Relaxed point defects in FeRh3Al4 (P4/mmm)

Each is one defect in a periodic cell, named by the atoms that it adds and removes. Nearby atoms may have rearranged, and its site needn't be the most stable one. Unless it was free, the lattice is the bulk crystal's, which may come from another functional.

One Fe vacancy (Al40Fe9Rh30, net moment 2 μB), relaxed in r2SCAN:
79
Lattice="-2.9388 8.8163 0 -8.8163 -2.9388 0 0 0 11.9834" pbc="T T T"
Fe -8.817 0.046 0
Fe -5.897 -0.007 0
Fe -2.985 -0.001 0
Fe -5.878 2.939 0
Fe -2.932 2.919 0
Fe -8.823 2.958 0
Fe -2.938 5.831 0
Fe -8.77 5.878 0
Fe -5.858 5.885 0
Al -7.375 -1.497 1.39
Al -4.408 -1.469 1.442
Al -1.442 1.441 1.39
Al -7.347 1.479 1.437
Al -4.418 1.469 1.437
Al -10.313 4.436 1.39
Al -7.337 4.409 1.437
Al -4.408 4.398 1.437
Al -1.469 4.408 1.442
Al -4.38 7.374 1.39
Rh -8.816 -0.012 2.974
Rh -5.881 -0.003 2.983
Rh -2.926 0.001 2.974
Rh 0 0 2.98
Rh -8.819 2.942 2.983
Rh -5.878 2.939 2.99
Rh -2.936 2.936 2.983
Rh -8.829 5.877 2.974
Rh -5.874 5.88 2.983
Rh -2.939 5.89 2.974
Al -7.347 -1.47 4.47
Al -4.408 -1.469 4.464
Al -7.352 1.468 4.469
Al -4.406 1.465 4.469
Al -1.469 1.469 4.47
Al -10.286 4.409 4.47
Al -7.349 4.413 4.469
Al -4.403 4.41 4.469
Al -1.469 4.408 4.464
Al -4.408 7.347 4.47
Rh -8.817 -0.001 5.992
Rh -5.877 -0.001 5.992
Rh -2.938 -0.001 5.992
Rh 0 0 5.992
Rh -8.817 2.939 5.992
Rh -5.878 2.939 5.992
Rh -2.938 2.939 5.992
Rh -8.817 5.879 5.992
Rh -5.878 5.878 5.992
Rh -2.938 5.878 5.992
Al -7.347 -1.47 7.513
Al -4.408 -1.469 7.519
Al -7.352 1.468 7.515
Al -4.406 1.465 7.515
Al -1.469 1.469 7.513
Al -10.286 4.409 7.513
Al -7.349 4.413 7.515
Al -4.403 4.41 7.515
Al -1.469 4.408 7.519
Al -4.408 7.347 7.513
Rh -8.816 -0.012 9.01
Rh -5.881 -0.003 9
Rh -2.926 0.001 9.01
Rh 0 0 9.004
Rh -8.819 2.942 9
Rh -5.878 2.939 8.994
Rh -2.936 2.936 9
Rh -8.829 5.877 9.01
Rh -5.874 5.88 9
Rh -2.939 5.89 9.01
Al -4.408 -1.469 10.542
Al -7.347 1.479 10.546
Al -4.418 1.469 10.546
Al -7.337 4.409 10.546
Al -4.408 4.398 10.546
Al -1.469 4.408 10.542
Al -7.375 -1.497 10.594
Al -1.442 1.441 10.594
Al -10.313 4.436 10.594
Al -4.38 7.374 10.594
